Relaxed structures: Pm-3m SrTiO3(100) on P4/nmm Bi2OS2(001)

5 cells of SrTiO3(100) on 5 of Bi2OS2(001), with [01-2] along [120]; the film is strained by +1.2% and +1.2% in the plane and −0.5% along its normal. The learned potential PET-MAD placed the film on the substrate, for up to three pairs of terminations. DFT then relaxed up to 6 Å on each side of the interface, with the rest of the substrate held and the rest of the film rigid, and the same atoms of each slab alone.

The interface (40 Bi, 95 O, 40 S, 25 Sr and 25 Ti atoms), relaxed in r2SCAN+rVV10:
225
Lattice="3.9508 7.9017 0 -7.9017 3.9508 0 0 0 60.48" pbc="T T F"
S -3.947 1.98 7.667
S 0.004 1.979 7.667
S -3.947 5.93 7.667
S 0.004 5.93 7.667
S -3.947 9.881 7.667
Bi -5.934 3.952 8.01
Bi -1.984 3.952 8.01
Bi 1.967 3.952 8.01
Bi -1.984 7.903 8.01
Bi 1.967 7.903 8.01
S -5.926 3.952 10.496
S -1.975 3.952 10.496
S 1.976 3.952 10.496
S -1.975 7.903 10.496
S 1.976 7.903 10.496
Bi -3.951 1.975 11.83
Bi 0 1.975 11.83
Bi -3.951 5.926 11.83
Bi 0 5.926 11.83
Bi -3.951 9.877 11.83
O 0 0 13.085
O -1.975 1.975 13.085
O -3.951 3.951 13.085
O 0 3.951 13.085
O -5.926 5.926 13.085
O -1.975 5.926 13.085
O 1.975 5.926 13.085
O -3.951 7.902 13.085
O 0 7.902 13.085
O -1.975 9.877 13.085
Bi -5.926 3.951 14.34
Bi -1.975 3.951 14.34
Bi 1.975 3.951 14.34
Bi -1.975 7.902 14.34
Bi 1.975 7.902 14.34
S -3.951 1.975 15.692
S 0 1.975 15.692
S -3.951 5.926 15.692
S 0 5.926 15.692
S -3.951 9.877 15.692
Bi -3.951 1.975 18.195
Bi 0 1.975 18.195
Bi -3.951 5.926 18.195
Bi 0 5.926 18.195
Bi -3.951 9.877 18.195
S -5.926 3.951 18.557
S -1.975 3.951 18.557
S 1.975 3.951 18.557
S -1.975 7.902 18.557
S 1.975 7.902 18.557
S -3.951 1.975 21.534
S 0 1.975 21.534
S -3.951 5.926 21.534
S 0 5.926 21.534
S -3.951 9.877 21.534
Bi -5.926 3.951 21.895
Bi -1.975 3.951 21.895
Bi 1.975 3.951 21.895
Bi -1.975 7.902 21.895
Bi 1.975 7.902 21.895
S -5.926 3.951 24.399
S -1.975 3.951 24.399
S 1.975 3.951 24.399
S -1.975 7.902 24.399
S 1.975 7.902 24.399
Bi -3.951 1.975 25.751
Bi 0 1.975 25.751
Bi -3.951 5.926 25.751
Bi 0 5.926 25.751
Bi -3.951 9.877 25.751
O 0 0 27.005
O -1.975 1.975 27.005
O -3.951 3.951 27.005
O 0 3.951 27.005
O -5.926 5.926 27.005
O -1.975 5.926 27.005
O 1.975 5.926 27.005
O -3.951 7.902 27.005
O 0 7.902 27.005
O -1.975 9.877 27.005
Bi -5.926 3.951 28.26
Bi -1.975 3.951 28.26
Bi 1.975 3.951 28.26
Bi -1.975 7.902 28.26
Bi 1.975 7.902 28.26
S 0.013 1.974 29.613
S -3.946 5.941 29.613
S 0.001 5.909 29.612
S -3.97 9.877 29.612
S 0.008 9.87 29.626
Bi 0.052 1.947 32.086
Bi -0.024 5.872 32.083
Bi -3.917 5.965 32.093
Bi -3.993 9.905 32.091
Bi 0.008 9.863 32.17
S -5.935 3.901 32.401
S -2.016 3.963 32.428
S -5.924 7.893 32.392
S -1.931 7.892 32.425
S 1.99 7.936 32.446
O 0.065 9.779 35.274
O -0.609 4.27 35.38
O -6.294 5.127 35.388
O 2.535 6.497 35.372
O -3.19 7.298 35.381
Sr -1.132 1.459 35.58
Sr -3.473 4.621 35.579
Sr -0.353 7.026 35.582
Sr -5.859 7.796 35.565
Sr -2.679 10.19 35.58
O -2.3 3.047 37.248
Ti -0.705 4.25 37.249
Ti 2.448 6.595 37.244
O 1.264 8.182 37.229
O -1.502 8.573 37.237
Ti 0.065 9.777 37.24
O -5.063 3.435 37.255
Ti -6.264 5.055 37.256
O 0.874 5.434 37.339
O -1.893 5.808 37.293
Ti -3.116 7.392 37.252
O -4.251 8.962 37.348
O -3.875 11.74 37.294
O 0.457 2.655 37.36
O -4.671 6.19 37.368
O 2.452 6.623 39.248
O 0.078 9.754 39.206
Sr -1.102 1.465 39.288
O -0.733 4.237 39.253
Sr -3.479 4.641 39.288
O -6.252 4.993 39.258
Sr -0.327 6.99 39.286
O -3.054 7.384 39.253
Sr -5.855 7.792 39.293
Sr -2.704 10.166 39.287
O 0.471 2.651 41.167
O -2.295 3.046 41.167
O -5.06 3.441 41.167
Ti -0.714 4.231 41.167
Ti -6.245 5.021 41.167
O 0.866 5.416 41.167
O -1.899 5.811 41.167
O -4.665 6.206 41.167
Ti 2.446 6.601 41.167
Ti -3.085 7.391 41.167
O 1.261 8.182 41.167
O -1.504 8.577 41.167
O -4.27 8.972 41.167
Ti 0.076 9.762 41.167
O -3.875 11.738 41.167
Sr -1.109 1.465 43.108
O -0.714 4.231 43.108
Sr -3.48 4.626 43.108
O -6.245 5.021 43.108
O 2.446 6.601 43.108
Sr -0.319 6.996 43.108
O -3.085 7.391 43.108
Sr -5.85 7.787 43.108
O 0.076 9.762 43.108
Sr -2.69 10.157 43.108
O 0.471 2.651 45.049
O -2.295 3.046 45.049
O -5.06 3.441 45.049
Ti -0.714 4.231 45.049
Ti -6.245 5.021 45.049
O 0.866 5.416 45.049
O -1.899 5.811 45.049
O -4.665 6.206 45.049
Ti 2.446 6.601 45.049
Ti -3.085 7.391 45.049
O 1.261 8.182 45.049
O -1.504 8.577 45.049
O -4.27 8.972 45.049
Ti 0.076 9.762 45.049
O -3.875 11.738 45.049
Sr -1.109 1.465 46.99
O -0.714 4.231 46.99
Sr -3.48 4.626 46.99
O -6.245 5.021 46.99
O 2.446 6.601 46.99
Sr -0.319 6.996 46.99
O -3.085 7.391 46.99
Sr -5.85 7.787 46.99
O 0.076 9.762 46.99
Sr -2.69 10.157 46.99
O 0.511 2.638 48.917
O -2.25 3.042 48.919
O -5.021 3.428 48.917
Ti -0.809 4.242 48.901
Ti -6.34 5.033 48.901
O 0.911 5.413 48.919
O -1.86 5.799 48.917
O -4.62 6.203 48.919
Ti 2.352 6.613 48.901
Ti -3.179 7.403 48.901
O 1.301 8.169 48.917
O -1.46 8.573 48.919
O -4.23 8.96 48.917
Ti -0.019 9.774 48.901
O -3.83 11.734 48.919
O -0.671 4.222 50.856
O -6.202 5.013 50.856
O 2.49 6.593 50.856
O -3.041 7.383 50.856
O 0.119 9.754 50.856
Sr -1.165 1.481 50.966
Sr -3.535 4.642 50.966
Sr -0.374 7.012 50.966
Sr -5.906 7.802 50.966
Sr -2.745 10.173 50.966
Ti -0.819 4.249 52.686
Ti -6.35 5.039 52.686
Ti 2.342 6.619 52.686
Ti -3.189 7.409 52.686
Ti -0.029 9.78 52.686
O 0.542 2.624 52.77
O -2.217 3.053 52.773
O -4.989 3.414 52.77
O 0.943 5.423 52.773
O -1.828 5.785 52.77
O -4.588 6.213 52.773
O 1.332 8.155 52.77
O -1.427 8.584 52.773
O -4.199 8.946 52.77
O -3.798 11.744 52.773

The strained slab of Pm-3m SrTiO3(100) alone (75 O, 25 Sr and 25 Ti atoms), relaxed in r2SCAN+rVV10:
125
Lattice="3.9508 7.9017 0 -7.9017 3.9508 0 0 0 30.72" pbc="T T F"
O -0.712 4.225 6.65
O 2.45 6.597 6.65
O -3.085 7.384 6.65
O 0.077 9.757 6.65
O -6.244 5.012 6.65
Sr -1.102 1.474 6.883
Sr -3.475 4.637 6.883
Sr -0.313 7.007 6.883
Sr -5.843 7.798 6.883
Sr -2.686 10.17 6.883
Ti -0.71 4.239 8.536
Ti -6.24 5.03 8.538
Ti 2.451 6.609 8.538
Ti -3.079 7.4 8.537
Ti 0.081 9.771 8.537
O 0.476 2.651 8.585
O -2.292 3.046 8.584
O -5.055 3.442 8.586
O 0.869 5.417 8.585
O -1.895 5.812 8.584
O -4.663 6.207 8.585
O 1.265 8.182 8.585
O -1.503 8.578 8.584
O -4.265 8.973 8.585
O -3.873 11.739 8.586
O -0.711 4.229 10.532
O -6.242 5.02 10.533
O 2.448 6.599 10.532
O -3.082 7.389 10.532
O 0.079 9.759 10.532
Sr -1.109 1.465 10.585
Sr -3.479 4.626 10.586
Sr -0.318 6.996 10.586
Sr -5.85 7.787 10.586
Sr -2.688 10.157 10.585
O 0.473 2.648 12.459
O -2.293 3.043 12.459
O -5.058 3.439 12.459
Ti -0.712 4.229 12.459
Ti -6.243 5.019 12.459
O 0.868 5.414 12.459
O -1.898 5.809 12.459
O -4.663 6.204 12.459
Ti 2.448 6.599 12.459
Ti -3.083 7.389 12.459
O 1.263 8.18 12.459
O -1.502 8.575 12.459
O -4.268 8.97 12.459
Ti 0.078 9.76 12.459
O -3.873 11.735 12.459
Sr -1.107 1.463 14.4
O -0.712 4.229 14.4
Sr -3.478 4.624 14.4
O -6.243 5.019 14.4
O 2.448 6.599 14.4
Sr -0.317 6.994 14.4
O -3.083 7.389 14.4
Sr -5.848 7.785 14.4
O 0.078 9.76 14.4
Sr -2.688 10.155 14.4
O 0.473 2.648 16.341
O -2.293 3.043 16.341
O -5.058 3.439 16.341
Ti -0.712 4.229 16.341
Ti -6.243 5.019 16.341
O 0.868 5.414 16.341
O -1.898 5.809 16.341
O -4.663 6.204 16.341
Ti 2.448 6.599 16.341
Ti -3.083 7.389 16.341
O 1.263 8.18 16.341
O -1.502 8.575 16.341
O -4.268 8.97 16.341
Ti 0.078 9.76 16.341
O -3.873 11.735 16.341
Sr -1.107 1.463 18.282
O -0.712 4.229 18.282
Sr -3.478 4.624 18.282
O -6.243 5.019 18.282
O 2.448 6.599 18.282
Sr -0.317 6.994 18.282
O -3.083 7.389 18.282
Sr -5.848 7.785 18.282
O 0.078 9.76 18.282
Sr -2.688 10.155 18.282
O 0.513 2.636 20.209
O -2.248 3.04 20.211
O -5.019 3.426 20.209
Ti -0.807 4.24 20.193
Ti -6.338 5.03 20.193
O 0.913 5.411 20.211
O -1.858 5.797 20.209
O -4.618 6.201 20.211
Ti 2.354 6.611 20.193
Ti -3.177 7.401 20.193
O 1.303 8.167 20.209
O -1.458 8.571 20.211
O -4.228 8.957 20.209
Ti -0.017 9.771 20.193
O -3.828 11.732 20.211
O -0.669 4.22 22.148
O -6.2 5.011 22.148
O 2.492 6.591 22.148
O -3.039 7.381 22.148
O 0.121 9.751 22.148
Sr -1.163 1.479 22.258
Sr -3.533 4.639 22.258
Sr -0.373 7.01 22.258
Sr -5.904 7.8 22.258
Sr -2.743 10.171 22.258
Ti -0.817 4.247 23.978
Ti -6.348 5.037 23.978
Ti 2.344 6.617 23.978
Ti -3.188 7.407 23.978
Ti -0.027 9.778 23.978
O 0.544 2.622 24.062
O -2.216 3.05 24.065
O -4.987 3.412 24.062
O 0.945 5.421 24.065
O -1.826 5.783 24.062
O -4.586 6.211 24.065
O 1.334 8.153 24.062
O -1.425 8.582 24.065
O -4.197 8.944 24.062
O -3.796 11.742 24.065

The interface (40 Bi, 95 O, 40 S, 25 Sr and 25 Ti atoms), relaxed in r2SCAN+rVV10:
225
Lattice="3.9508 7.9017 0 -7.9017 3.9508 0 0 0 60.48" pbc="T T F"
S -3.947 1.98 7.799
S 0.004 1.979 7.799
S -3.947 5.93 7.799
S 0.004 5.93 7.799
S -3.947 9.881 7.799
Bi -5.934 3.952 8.142
Bi -1.984 3.952 8.142
Bi 1.967 3.952 8.142
Bi -1.984 7.903 8.142
Bi 1.967 7.903 8.142
S -5.926 3.952 10.628
S -1.975 3.952 10.628
S 1.976 3.952 10.628
S -1.975 7.903 10.628
S 1.976 7.903 10.628
Bi -3.951 1.975 11.963
Bi 0 1.975 11.963
Bi -3.951 5.926 11.963
Bi 0 5.926 11.963
Bi -3.951 9.877 11.963
O 0 0 13.217
O -1.975 1.975 13.217
O -3.951 3.951 13.217
O 0 3.951 13.217
O -5.926 5.926 13.217
O -1.975 5.926 13.217
O 1.975 5.926 13.217
O -3.951 7.902 13.217
O 0 7.902 13.217
O -1.975 9.877 13.217
Bi -5.926 3.951 14.472
Bi -1.975 3.951 14.472
Bi 1.975 3.951 14.472
Bi -1.975 7.902 14.472
Bi 1.975 7.902 14.472
S -3.951 1.975 15.824
S 0 1.975 15.824
S -3.951 5.926 15.824
S 0 5.926 15.824
S -3.951 9.877 15.824
Bi -3.951 1.975 18.327
Bi 0 1.975 18.327
Bi -3.951 5.926 18.327
Bi 0 5.926 18.327
Bi -3.951 9.877 18.327
S -5.926 3.951 18.689
S -1.975 3.951 18.689
S 1.975 3.951 18.689
S -1.975 7.902 18.689
S 1.975 7.902 18.689
S -3.951 1.975 21.666
S 0 1.975 21.666
S -3.951 5.926 21.666
S 0 5.926 21.666
S -3.951 9.877 21.666
Bi -5.926 3.951 22.028
Bi -1.975 3.951 22.028
Bi 1.975 3.951 22.028
Bi -1.975 7.902 22.028
Bi 1.975 7.902 22.028
S -5.926 3.951 24.531
S -1.975 3.951 24.531
S 1.975 3.951 24.531
S -1.975 7.902 24.531
S 1.975 7.902 24.531
Bi -3.951 1.975 25.883
Bi 0 1.975 25.883
Bi -3.951 5.926 25.883
Bi 0 5.926 25.883
Bi -3.951 9.877 25.883
O 0 0 27.138
O -1.975 1.975 27.138
O -3.951 3.951 27.138
O 0 3.951 27.138
O -5.926 5.926 27.138
O -1.975 5.926 27.138
O 1.975 5.926 27.138
O -3.951 7.902 27.138
O 0 7.902 27.138
O -1.975 9.877 27.138
Bi -5.926 3.951 28.393
Bi -1.975 3.951 28.393
Bi 1.975 3.951 28.393
Bi -1.975 7.902 28.393
Bi 1.975 7.902 28.393
S 0.026 1.946 29.701
S 0.051 5.948 29.722
S -3.961 5.969 29.71
S -0.017 9.853 29.712
S -3.96 9.877 29.834
Bi -3.946 2.008 32.214
Bi 0.008 1.96 32.21
S -1.952 3.964 32.157
Bi -3.873 5.93 32.203
Bi 0.022 5.877 32.225
Bi -3.942 9.895 32.282
S -5.86 3.973 32.487
S -1.929 7.851 32.529
S 1.931 3.932 32.572
S 1.984 8.012 32.611
O -0.542 2.292 35.123
O -3.298 2.682 35.143
O -0.06 5.092 35.138
O -2.921 5.515 35.154
Ti -2.064 1.284 35.28
Ti 1.176 3.755 35.276
O -5.622 5.901 35.329
O 0.198 7.852 35.337
Ti -4.472 4.47 35.358
Ti -1.369 6.913 35.353
O 3.068 7.462 35.429
O -5.218 8.706 35.415
O -6.058 3.144 35.51
O -2.511 8.318 35.517
Ti -3.639 10.027 35.532
Sr -1.654 4.02 36.983
Sr -7.24 4.894 37.104
Sr 1.429 6.422 37.123
Sr -0.833 9.578 37.149
O -2.09 1.26 37.162
O 0.992 3.562 37.159
O -4.321 4.344 37.185
O -1.328 6.578 37.186
Sr -4.079 7.177 37.189
O -3.735 9.86 37.315
Ti -2.068 1.309 39.147
O -6.043 3.169 39.138
Ti 1.07 3.683 39.14
O -5.638 5.914 39.096
O 0.27 7.894 39.095
O -2.472 8.287 39.136
O -0.517 2.366 39.154
O -3.284 2.757 39.173
Ti -4.428 4.459 39.163
O -0.113 5.132 39.166
O -2.891 5.539 39.195
Ti -1.296 6.82 39.15
O 3.036 7.521 39.166
O -5.271 8.675 39.16
Ti -3.655 10.016 39.187
O -2.089 1.217 41.077
O 1.072 3.588 41.077
Sr -1.694 3.983 41.077
O -4.459 4.378 41.077
Sr -7.225 4.773 41.077
Sr 1.467 6.353 41.077
O -1.299 6.748 41.077
Sr -4.064 7.143 41.077
Sr -0.904 9.514 41.077
O -3.669 9.909 41.077
Ti -2.089 1.217 43.018
O -0.508 2.402 43.018
O -3.274 2.797 43.018
O -6.04 3.193 43.018
Ti 1.072 3.588 43.018
Ti -4.459 4.378 43.018
O -0.113 5.168 43.018
O -2.879 5.563 43.018
O -5.645 5.958 43.018
Ti -1.299 6.748 43.018
O 3.047 7.538 43.018
O 0.282 7.934 43.018
O -2.484 8.329 43.018
O -5.25 8.724 43.018
Ti -3.669 9.909 43.018
O -2.089 1.217 44.959
O 1.072 3.588 44.959
Sr -1.694 3.983 44.959
O -4.459 4.378 44.959
Sr -7.225 4.773 44.959
Sr 1.467 6.353 44.959
O -1.299 6.748 44.959
Sr -4.064 7.143 44.959
Sr -0.904 9.514 44.959
O -3.669 9.909 44.959
Ti -2.089 1.217 46.9
O -0.508 2.402 46.9
O -3.274 2.797 46.9
O -6.04 3.193 46.9
Ti 1.072 3.588 46.9
Ti -4.459 4.378 46.9
O -0.113 5.168 46.9
O -2.879 5.563 46.9
O -5.645 5.958 46.9
Ti -1.299 6.748 46.9
O 3.047 7.538 46.9
O 0.282 7.934 46.9
O -2.484 8.329 46.9
O -5.25 8.724 46.9
Ti -3.669 9.909 46.9
O -2.093 1.213 48.821
O 1.068 3.583 48.821
Sr -1.685 3.988 48.774
O -4.463 4.373 48.821
Sr -7.216 4.778 48.774
Sr 1.476 6.358 48.774
O -1.303 6.744 48.821
Sr -4.055 7.148 48.774
Sr -0.895 9.519 48.774
O -3.673 9.904 48.821
Ti -2.07 1.23 50.823
O -0.51 2.399 50.775
O -3.273 2.798 50.775
O -6.042 3.19 50.775
Ti 1.091 3.6 50.823
Ti -4.44 4.391 50.823
O -0.112 5.168 50.775
O -2.881 5.56 50.775
O -5.643 5.958 50.775
Ti -1.279 6.761 50.823
O 3.049 7.539 50.775
O 0.28 7.931 50.775
O -2.482 8.329 50.775
O -5.251 8.721 50.775
Ti -3.65 9.922 50.823
Sr -1.675 3.995 52.476
Sr -7.206 4.785 52.476
Sr 1.486 6.365 52.476
Sr -4.045 7.155 52.476
Sr -0.885 9.526 52.476
O -2.097 1.208 52.706
O 1.063 3.579 52.706
O -4.468 4.369 52.706
O -1.307 6.74 52.706
O -3.678 9.9 52.706

The strained slab of Pm-3m SrTiO3(100) alone (75 O, 25 Sr and 25 Ti atoms), relaxed in r2SCAN+rVV10:
125
Lattice="3.9508 7.9017 0 -7.9017 3.9508 0 0 0 30.72" pbc="T T F"
Ti -2.181 1.241 6.736
O -0.416 2.414 6.659
O -3.186 2.778 6.66
O -5.947 3.204 6.659
Ti 0.98 3.611 6.736
Ti -4.551 4.401 6.736
O -0.025 5.148 6.66
O -2.786 5.574 6.659
O -5.556 5.938 6.66
Ti -1.391 6.772 6.736
O 3.135 7.519 6.66
O 0.374 7.945 6.659
O -2.396 8.309 6.66
O -5.157 8.735 6.659
Ti -3.761 9.932 6.736
Sr -1.736 4 8.452
Sr -7.267 4.79 8.452
Sr 1.425 6.37 8.452
Sr -4.106 7.161 8.452
Sr -0.946 9.531 8.452
O -2.027 1.217 8.565
O 1.133 3.587 8.565
O -4.398 4.377 8.565
O -1.237 6.748 8.565
O -3.608 9.908 8.565
Ti -2.163 1.239 10.52
O -0.452 2.407 10.509
O -3.219 2.793 10.508
O -5.984 3.197 10.509
Ti 0.998 3.609 10.52
Ti -4.533 4.399 10.52
O -0.059 5.164 10.508
O -2.823 5.568 10.509
O -5.59 5.954 10.508
Ti -1.372 6.77 10.52
O 3.102 7.534 10.508
O 0.338 7.938 10.508
O -2.429 8.324 10.508
O -5.193 8.728 10.509
Ti -3.743 9.931 10.52
O -2.071 1.224 12.437
O 1.09 3.594 12.437
Sr -1.676 3.99 12.437
O -4.441 4.385 12.437
Sr -7.207 4.78 12.437
Sr 1.485 6.36 12.437
O -1.281 6.755 12.437
Sr -4.046 7.15 12.437
Sr -0.886 9.521 12.437
O -3.651 9.916 12.437
Ti -2.071 1.224 14.378
O -0.491 2.409 14.378
O -3.256 2.804 14.378
O -6.022 3.199 14.378
Ti 1.09 3.594 14.378
Ti -4.441 4.385 14.378
O -0.095 5.175 14.378
O -2.861 5.57 14.378
O -5.627 5.965 14.378
Ti -1.281 6.755 14.378
O 3.065 7.545 14.378
O 0.3 7.94 14.378
O -2.466 8.335 14.378
O -5.232 8.73 14.378
Ti -3.651 9.916 14.378
O -2.071 1.224 16.319
O 1.09 3.594 16.319
Sr -1.676 3.99 16.319
O -4.441 4.385 16.319
Sr -7.207 4.78 16.319
Sr 1.485 6.36 16.319
O -1.281 6.755 16.319
Sr -4.046 7.15 16.319
Sr -0.886 9.521 16.319
O -3.651 9.916 16.319
Ti -2.071 1.224 18.26
O -0.491 2.409 18.26
O -3.256 2.804 18.26
O -6.022 3.199 18.26
Ti 1.09 3.594 18.26
Ti -4.441 4.385 18.26
O -0.095 5.175 18.26
O -2.861 5.57 18.26
O -5.627 5.965 18.26
Ti -1.281 6.755 18.26
O 3.065 7.545 18.26
O 0.3 7.94 18.26
O -2.466 8.335 18.26
O -5.232 8.73 18.26
Ti -3.651 9.916 18.26
Sr -1.667 3.994 20.134
Sr -7.198 4.785 20.134
Sr 1.494 6.365 20.134
Sr -4.037 7.155 20.134
Sr -0.877 9.526 20.134
O -2.075 1.22 20.181
O 1.086 3.59 20.181
O -4.446 4.38 20.181
O -1.285 6.751 20.181
O -3.655 9.911 20.181
O -0.492 2.406 22.135
O -3.255 2.805 22.135
O -6.024 3.196 22.135
O -0.094 5.175 22.135
O -2.863 5.567 22.135
O -5.625 5.965 22.135
O 3.067 7.546 22.135
O 0.298 7.937 22.135
O -2.464 8.336 22.135
O -5.233 8.727 22.135
Ti -2.052 1.237 22.183
Ti 1.109 3.607 22.183
Ti -4.422 4.397 22.183
Ti -1.262 6.768 22.183
Ti -3.632 9.928 22.183
Sr -1.657 4.002 23.836
Sr -7.188 4.792 23.836
Sr 1.504 6.372 23.836
Sr -4.028 7.162 23.836
Sr -0.867 9.533 23.836
O -2.08 1.215 24.066
O 1.081 3.586 24.066
O -4.45 4.376 24.066
O -1.289 6.746 24.066
O -3.66 9.907 24.066
